Relaxed point defects in CaCoRuSi2 (I-4m2)

Each is one defect in a periodic cell, named by the atoms that it adds and removes. Nearby atoms may have rearranged, and its site needn't be the most stable one. Unless it was free, the lattice is the bulk crystal's, which may come from another functional.

One Ca vacancy (Ca11Co12Ru12Si24), relaxed in r2SCAN:
59
Lattice="-6.0421 6.0421 -4.8994 -6.0421 -6.0421 -4.8994 -4.0281 -8.0562 9.7988" pbc="T T T"
Ru -10.105 0 -7.364
Co -12.084 -2 -7.337
Si -8.048 -4.046 -6.193
Si -8.078 0.002 -6.237
Ca -10.069 -2.013 -4.903
Si -12.086 -4.029 -3.592
Si -8.037 -4.042 -3.61
Si -8.06 0 -3.596
Ru -8.023 -6.043 -2.463
Co -10.063 -4.024 -2.463
Ru -8.058 -2.022 -2.465
Ru -4.016 -2.026 -2.45
Co -6.044 0 -2.457
Ru -8.061 2.021 -2.461
Ru -4.017 2.026 -2.451
Ru -12.087 -6.039 -2.446
Co -6.039 -4.041 -2.439
Co -10.071 0.001 -2.447
Si -14.104 -6.061 -1.295
Si -10.049 -6.04 -1.335
Si -6.043 -6.041 -1.289
Si -10.066 -2.015 -1.317
Si -6.043 -2.016 -1.328
Si -2.005 -1.995 -1.293
Si -6.043 2.016 -1.329
Ca -12.078 -8.051 0.009
Ca -8.066 -8.054 0.01
Ca -12.075 -4.034 -0.002
Ca -8.058 -4.031 0
Ca -4.03 -4.027 0.001
Ca -8.055 0.001 -0.004
Ca -4.025 -0.001 -0.001
Si -10.068 -10.091 1.343
Si -14.115 -6.052 1.292
Si -10.066 -6.023 1.34
Si -6.044 -6.04 1.319
Si -10.068 -2.015 1.29
Si -6.045 -2.017 1.324
Si -1.998 -2.004 1.293
Co -12.096 -10.081 2.45
Ru -6.041 -8.058 2.45
Co -12.095 -6.029 2.448
Co -8.068 -2.013 2.436
Co -4.02 -2.018 2.446
Co -8.051 -10.077 2.464
Ru -10.072 -8.056 2.456
Co -8.052 -6.034 2.466
Ru -10.071 -3.995 2.465
Ru -6.048 -4.03 2.464
Si -8.053 -8.055 3.593
Si -8.066 -4.005 3.611
Si -4.025 -4.027 3.594
Ca -10.072 -10.074 4.894
Ca -10.072 -6.037 4.894
Ca -6.039 -6.039 4.904
Si -8.055 -8.057 6.226
Si -8.074 -4.019 6.192
Co -6.029 -8.056 7.336
Ru -4.028 -6.077 7.365

One Co vacancy (Ca12Co11Ru12Si24), relaxed in r2SCAN:
59
Lattice="-6.0421 6.0421 -4.8994 -6.0421 -6.0421 -4.8994 -4.0281 -8.0562 9.7988" pbc="T T T"
Co -12.085 -2.023 -7.373
Ru -10.071 -0.001 -7.353
Si -8.073 -4.029 -6.193
Si -8.058 -0.001 -6.193
Ca -6.042 -6.038 -4.883
Ca -10.081 -2.025 -4.9
Ca -6.044 -2.021 -4.879
Si -12.092 -4.031 -3.581
Si -8.156 -4.029 -3.584
Si -8.058 0.002 -3.611
Ru -4.031 -2.015 -2.454
Co -10.066 -0.003 -2.456
Co -6.044 0.01 -2.472
Ru -8.058 2.014 -2.463
Ru -4.029 2.014 -2.458
Ru -12.085 -6.045 -2.44
Ru -8.056 -6.044 -2.447
Co -10.081 -4.028 -2.425
Ru -8.056 -2.011 -2.447
Si -6.042 -6.142 -1.309
Si -14.095 -6.044 -1.297
Si -10.073 -6.045 -1.291
Si -10.073 -2.008 -1.294
Si -2.014 -2.012 -1.297
Si -6.044 -1.91 -1.306
Si -6.046 2.015 -1.318
Ca -12.062 -8.07 -0.013
Ca -8.067 -8.078 0.015
Ca -12.071 -4.018 -0.006
Ca -8.053 -4.026 -0.012
Ca -4.036 -4.028 -0.026
Ca -8.07 0.021 0.018
Ca -4.04 0.011 0.003
Si -10.078 -10.076 1.326
Si -13.998 -6.046 1.304
Si -10.065 -6.045 1.319
Si -6.039 -6.05 1.294
Si -10.074 -2.008 1.324
Si -6.041 -2.004 1.302
Si -2.015 -2.017 1.289
Ru -6.039 -8.053 2.45
Co -8.049 -6.042 2.444
Ru -6.036 -4.029 2.424
Co -4.023 -2.013 2.446
Co -12.091 -10.07 2.456
Co -8.062 -10.073 2.458
Ru -10.072 -8.059 2.461
Co -12.074 -6.042 2.468
Ru -10.07 -4.026 2.455
Co -8.055 -2.012 2.45
Si -8.051 -8.055 3.589
Si -8.044 -4.026 3.577
Si -4.026 -4.03 3.579
Ca -10.061 -6.039 4.889
Ca -6.037 -6.038 4.897
Si -8.056 -8.052 6.192
Si -8.052 -4.033 6.19
Co -6.049 -8.058 7.356
Ru -4.035 -6.042 7.379

One Ru vacancy (Ca12Co12Ru11Si24), relaxed in r2SCAN:
59
Lattice="-6.0421 6.0421 -4.8994 -6.0421 -6.0421 -4.8994 -4.0281 -8.0562 9.7988" pbc="T T T"
Co -12.074 -2.006 -7.344
Ru -10.065 0.006 -7.344
Si -8.063 -4.033 -6.192
Si -8.055 0.009 -6.194
Ca -10.089 -1.994 -4.882
Ca -6.041 -2.015 -4.894
Si -12.09 -4.029 -3.577
Si -8.058 -4.032 -3.603
Si -8.035 -0.009 -3.595
Co -10.076 -4.027 -2.453
Co -6.036 -4.027 -2.466
Ru -8.073 2.016 -2.46
Ru -12.087 -6.058 -2.44
Ru -8.044 -6.032 -2.445
Ru -8.047 -2.026 -2.447
Ru -4.025 -2.018 -2.442
Co -10.036 -0.033 -2.446
Co -6.041 -0.007 -2.44
Ru -4.028 2.012 -2.444
Si -14.112 -6.023 -1.306
Si -10.062 -6.02 -1.299
Si -6.035 -6.017 -1.316
Si -10.063 -2.033 -1.299
Si -6.038 -2.036 -1.316
Si -2 -2.016 -1.315
Si -6.049 2.015 -1.318
Ca -12.09 -8.081 -0.038
Ca -8.055 -8.055 -0.005
Ca -12.091 -4.026 -0.002
Ca -8.029 -4.027 0.036
Ca -4.047 -4.026 0.036
Ca -8.057 0 0
Ca -4.047 -0.02 0.019
Si -10.099 -10.071 1.306
Si -10.092 -6.053 1.294
Si -14.089 -6.042 1.303
Si -10.094 -2.003 1.297
Si -1.989 -2.002 1.304
Si -6.04 -5.903 1.541
Si -6.04 -2.152 1.543
Co -8.066 -10.07 2.439
Ru -10.082 -8.066 2.443
Co -8.088 -6.077 2.44
Ru -10.048 -4.028 2.434
Co -8.089 -1.978 2.44
Co -12.087 -10.071 2.473
Ru -6.044 -8.04 2.457
Co -12.081 -6.039 2.451
Co -3.992 -1.98 2.452
Si -7.906 -4.027 3.332
Si -4.167 -4.027 3.359
Si -8.069 -8.072 3.593
Ca -10.042 -6.021 4.888
Ca -6.052 -6.017 4.863
Ca -10.04 -2.032 4.879
Si -8.053 -8.059 6.215
Si -8.032 -4.026 6.24
Ru -4.044 -6.032 7.346
Co -6.042 -8.058 7.355

One Si vacancy (Ca12Co12Ru12Si23), relaxed in r2SCAN:
59
Lattice="-6.0421 6.0421 -4.8994 -6.0421 -6.0421 -4.8994 -4.0281 -8.0562 9.7988" pbc="T T T"
Co -12.094 -2.08 -7.428
Ru -10.515 0.004 -7.266
Si -8.236 0.003 -6.302
Si -8.065 -4.038 -6.212
Ca -10.109 -2.009 -4.906
Ca -6.07 -2.006 -4.915
Ca -6.072 2.001 -4.911
Si -8.049 -4.056 -3.579
Si -12.063 -4.046 -3.587
Si -8.092 0.001 -3.597
Co -6.045 -3.957 -2.539
Ru -8.063 -2.012 -2.457
Ru -4.027 -2.012 -2.462
Co -6.051 0 -2.481
Ru -8.067 2.013 -2.453
Ru -4.031 2.008 -2.464
Ru -12.012 -6.046 -2.434
Ru -7.586 -6.044 -2.356
Co -10.026 -4.026 -2.446
Co -10.072 0.003 -2.408
Si -9.886 -6.046 -1.406
Si -14.077 -6.043 -1.338
Si -10.059 -2.017 -1.283
Si -6.042 -1.978 -1.336
Si -2.019 -2.004 -1.309
Si -6.044 1.981 -1.333
Ca -8.025 -8.05 0.018
Ca -12.116 -8.04 0.035
Ca -12.064 -4.053 -0.014
Ca -8.011 -4.041 -0.002
Ca -4.064 -4.033 -0.007
Ca -8.045 0.003 0.012
Ca -3.971 0.001 0.036
Si -10.084 -10.055 1.32
Si -14.108 -6.067 1.32
Si -10.067 -6.056 1.316
Si -10.066 -2.018 1.301
Si -6.019 -1.999 1.306
Si -2.009 -1.988 1.321
Si -6.04 -6.041 1.425
Co -12.12 -6.035 2.446
Ru -10.07 -4.036 2.443
Co -8.048 -2.011 2.443
Co -12.129 -10.072 2.454
Co -8.054 -10.072 2.451
Ru -10.131 -8.053 2.477
Ru -6.037 -8.077 2.465
Co -8.064 -6.045 2.485
Ru -6.033 -4.006 2.467
Co -3.987 -2.018 2.454
Si -8.073 -8.069 3.587
Si -8.058 -4.016 3.601
Si -4.021 -4.017 3.624
Ca -10.07 -2.008 4.831
Ca -6.051 -6.037 4.904
Si -8.058 -8.062 6.194
Si -8.078 -4 6.223
Co -6.038 -8.058 7.339
Ru -4.03 -6.038 7.342
